Relaxed point defects in HfAs2K2O8 (P-3)

Each is one defect in a periodic cell, named by the atoms that it adds and removes. Nearby atoms may have rearranged, and its site needn't be the most stable one. Unless it was free, the lattice is the bulk crystal's, which may come from another functional.

One O vacancy (As12Hf6K12O47), relaxed in r2SCAN:
77
Lattice="-10.5144 0 0 7.8858 -4.5529 -9.3113 13.1431 -13.6587 0" pbc="T T T"
Hf 7.933 -13.696 -9.253
Hf 10.526 -18.137 -9.236
Hf 13.078 -13.667 -9.239
O 11.564 -10.396 -8.155
O 16.374 -16.645 -8.122
O 14.173 -14.975 -8.051
O 6.221 -13.892 -8.073
O 8.514 -12.081 -8.078
O 13.766 -12.078 -8.072
O 6.298 -10.41 -8.105
O 3.597 -9.326 -8.117
O 8.855 -9.335 -8.136
O 5.882 -7.55 -8.108
O 0.622 -7.548 -8.131
O -1.588 -5.878 -8.078
O 3.669 -5.869 -8.112
O 0.972 -4.812 -8.112
O 6.214 -4.796 -8.063
O 11.103 -16.631 -8.009
O 8.945 -14.96 -8.027
O 11.474 -13.919 -8.017
As 2.625 -10.593 -7.561
As 7.886 -10.599 -7.557
As 15.772 -15.17 -7.538
As 0.004 -6.085 -7.549
As 5.251 -6.088 -7.544
As 10.505 -15.163 -7.257
K 10.514 -11.899 -6.052
K 5.083 -3.15 -6.065
K 5.259 -12.117 -6.04
K 2.626 -7.587 -6.025
K 7.879 -7.594 -6.011
K 0.173 -3.14 -6.046
O 15.794 -15.228 -5.875
O 2.576 -10.56 -5.899
O 7.9 -10.564 -5.894
O 0.039 -6.086 -5.886
O 5.225 -6.101 -5.882
O -5.193 -2.99 -3.479
O 10.529 -12.163 -3.435
O 5.224 -12.138 -3.419
O 2.655 -7.613 -3.427
O 7.892 -7.647 -3.386
O -0.074 -2.927 -3.442
K 15.753 -15.117 -3.271
K 2.643 -10.607 -3.274
K 7.864 -10.595 -3.259
K 5.282 -6.141 -3.263
K 10.532 -15.146 -3.176
K -0.037 -6.108 -3.244
As 5.244 -12.127 -1.757
As 10.526 -12.133 -1.77
As 2.629 -7.593 -1.767
As -5.249 -3.023 -1.819
As -0.021 -2.976 -1.777
As 7.887 -7.63 -1.72
O 4.277 -4.293 -1.295
O 1.58 -3.221 -1.275
O -5.873 -1.553 -1.255
O 4.291 -13.399 -1.175
O 9.555 -13.412 -1.222
O 6.841 -12.335 -1.225
O 12.107 -12.331 -1.205
O 4.63 -10.655 -1.198
O 9.904 -10.664 -1.212
O 1.659 -8.86 -1.209
O 6.891 -8.869 -1.152
O -1.043 -7.815 -1.16
O 4.204 -7.78 -1.178
O -3.233 -6.123 -1.214
O 1.998 -6.11 -1.244
O -0.97 -4.277 -1.241
O -3.673 -3.229 -1.234
O -0.624 -1.523 -1.166
Hf 2.62 -4.537 -0.054
Hf 7.884 -13.659 -0.021
Hf -2.625 -4.553 -0.026
